Relaxed structures: Ta2Nb5Co6

Films of Ta2Nb5Co6 with (10-11) faces were cut to different thicknesses. Each has the bulk's composition, and bare surfaces. Indices refer to the conventional cell of the ordered crystal (R-3m). The in-plane lattice was held at the bulk's, and all atoms relaxed.

Ta2Nb5Co6 (R-3m), relaxed in PBEsol:
{"group": "R-3m", "cell": {"a": 4.901, "c": 25.972}, "sites": [["Co", "18h", 0.0073, 0.5037, 0.4119], ["Nb", "3a", 0, 0, 0], ["Nb", "6c", 0, 0, 0.1663], ["Nb", "6c", 0, 0, 0.346], ["Ta", "6c", 0, 0, 0.4492]]}

The (10-11) surface of Ta2Nb5Co6 (R-3m), 4.2 Å film, spin-polarized, relaxed in r2SCAN:
13
Lattice="9.1461 -0.0062 0 -1.3274 4.7516 0 0 0 16.7633" pbc="T T F"
Co 1.839 3.075 6.654
Ta 3.352 0.936 6.801
Nb 0.738 0.206 7.059
Nb 4.027 3.686 7.77
Co 7.358 0.748 7.912
Co 6.681 3.174 7.912
Nb -0.002 2.561 8.382
Co 2.462 1.942 8.851
Co 1.784 4.367 8.851
Nb 5.116 1.429 8.993
Nb 0.586 0.164 9.704
Ta 5.791 4.179 9.963
Co 7.303 2.04 10.109

The (10-11) surface of Ta2Nb5Co6 (R-3m), 4.2 Å film, spin-polarized, relaxed in PBEsol:
13
Lattice="9.1082 0.0001 0 -1.3187 4.7204 0 0 0 16.7633" pbc="T T F"
Co 1.901 3.076 6.67
Ta 3.314 0.926 6.754
Nb 0.694 0.194 7.081
Nb 4.052 3.676 7.791
Co 7.363 0.747 8.06
Co 6.684 3.177 8.06
Nb 0 2.544 8.382
Co 2.424 1.912 8.703
Co 1.745 4.342 8.703
Nb 5.056 1.412 8.973
Nb 0.625 0.175 9.683
Ta 5.794 4.163 10.009
Co 7.207 2.013 10.093

The (10-11) surface of Ta2Nb5Co6 (R-3m), 8.4 Å film, relaxed in r2SCAN:
26
Lattice="9.1461 -0.0062 0 -1.3274 4.7516 0 0 0 20.9522" pbc="T T F"
Co 2.048 3.133 6.692
Ta 3.362 0.939 6.782
Nb 0.775 0.217 7.021
Nb 4.18 3.729 7.724
Co 7.398 0.727 8.097
Co 6.703 3.213 8.097
Nb -0.017 2.556 8.159
Co 2.354 1.913 8.776
Co 1.677 4.336 8.776
Nb 5.052 1.411 9.088
Nb 0.615 0.172 9.813
Co 7.459 2.084 10.098
Ta 5.843 4.193 10.296
Ta 3.298 3.483 10.656
Co 3.009 0.841 10.854
Nb 0.707 2.759 11.14
Nb 5.416 1.513 11.864
Co 8.114 1.012 12.176
Co 7.464 3.34 12.176
Nb 1.339 0.374 12.793
Co 3.071 2.198 12.855
Co 2.438 4.463 12.855
Nb 4.961 3.947 13.228
Nb 0.547 2.714 13.931
Ta 7.107 1.985 14.17
Co 7.093 4.543 14.26

The (10-11) surface of Ta2Nb5Co6 (R-3m), 8.4 Å film, relaxed in PBEsol:
26
Lattice="9.1082 0.0001 0 -1.3187 4.7204 0 0 0 20.9522" pbc="T T F"
Co 2 3.103 6.721
Ta 3.376 0.943 6.797
Nb 0.814 0.227 7.05
Nb 4.163 3.707 7.747
Co 7.362 0.729 8.096
Co 6.674 3.192 8.096
Nb -0.025 2.537 8.166
Co 2.344 1.905 8.792
Co 1.673 4.306 8.792
Nb 5.017 1.401 9.104
Nb 0.608 0.17 9.821
Co 7.431 2.076 10.092
Ta 5.821 4.171 10.289
Ta 3.287 3.463 10.663
Co 2.996 0.837 10.86
Nb 0.711 2.743 11.131
Nb 5.41 1.511 11.848
Co 8.083 1.008 12.16
Co 7.436 3.327 12.16
Nb 1.344 0.375 12.786
Co 3.065 2.184 12.856
Co 2.435 4.441 12.856
Nb 4.946 3.926 13.205
Nb 0.505 2.685 13.903
Ta 7.051 1.97 14.155
Co 7.108 4.53 14.232

The (10-11) surface of Ta2Nb5Co6 (R-3m), 12.6 Å film, relaxed in r2SCAN:
39
Lattice="9.1461 -0.0062 0 -1.3274 4.7516 0 0 0 25.1411" pbc="T T F"
Co 2.117 3.153 6.652
Ta 3.408 0.952 6.783
Nb 0.786 0.22 6.992
Nb 4.203 3.735 7.724
Co 7.397 0.733 8.103
Nb 0.006 2.563 8.078
Co 6.706 3.207 8.103
Co 2.378 1.927 8.756
Co 1.706 4.336 8.756
Nb 5.065 1.415 9.089
Nb 0.608 0.17 9.728
Co 7.484 2.091 10.093
Ta 5.856 4.197 10.316
Ta 3.308 3.485 10.713
Co 3.048 0.852 10.816
Nb 0.683 2.752 11.033
Nb 5.445 1.521 11.877
Co 8.104 1.013 12.188
Co 7.455 3.334 12.188
Nb 1.324 0.37 12.571
Co 3.011 2.151 12.953
Co 2.363 4.473 12.953
Nb 5.022 3.964 13.264
Nb 0.637 2.739 14.109
Co 7.418 4.634 14.325
Ta 7.159 2 14.429
Ta 4.611 1.288 14.825
Co 2.983 3.395 15.048
Nb 2.039 0.57 15.413
Nb 5.401 4.07 16.052
Co 8.761 1.149 16.385
Co 8.088 3.558 16.385
Co 4.397 0.001 17.039
Co 3.761 2.278 17.039
Nb 1.314 2.928 17.064
Nb 6.264 1.75 17.417
Nb 1.862 0.52 18.149
Ta 7.059 4.533 18.358
Co 8.35 2.333 18.489

The (10-11) surface of Ta2Nb5Co6 (R-3m), 12.6 Å film, relaxed in PBEsol:
39
Lattice="9.1082 0.0001 0 -1.3187 4.7204 0 0 0 25.1411" pbc="T T F"
Co 2.055 3.118 6.698
Ta 3.42 0.955 6.807
Nb 0.827 0.231 7.036
Nb 4.179 3.712 7.761
Co 7.362 0.734 8.112
Nb -0.005 2.543 8.116
Co 6.676 3.188 8.112
Co 2.368 1.918 8.784
Co 1.7 4.308 8.784
Nb 5.035 1.406 9.115
Nb 0.594 0.166 9.755
Co 7.454 2.082 10.105
Ta 5.825 4.172 10.318
Ta 3.296 3.465 10.728
Co 3.037 0.848 10.832
Nb 0.697 2.739 11.047
Nb 5.429 1.517 11.879
Co 8.068 1.009 12.185
Co 7.423 3.318 12.185
Nb 1.319 0.368 12.571
Co 3.004 2.139 12.956
Co 2.359 4.448 12.956
Nb 4.998 3.941 13.262
Nb 0.622 2.718 14.094
Co 7.39 4.609 14.309
Ta 7.131 1.992 14.413
Ta 4.602 1.286 14.823
Co 2.973 3.375 15.036
Nb 2.043 0.571 15.386
Nb 5.392 4.051 16.026
Co 8.727 1.15 16.357
Co 8.059 3.54 16.357
Co 4.384 0.003 17.03
Co 3.751 2.269 17.03
Nb 1.324 2.914 17.025
Nb 6.248 1.745 17.38
Nb 1.811 0.506 18.105
Ta 7.007 4.502 18.334
Co 8.372 2.339 18.444
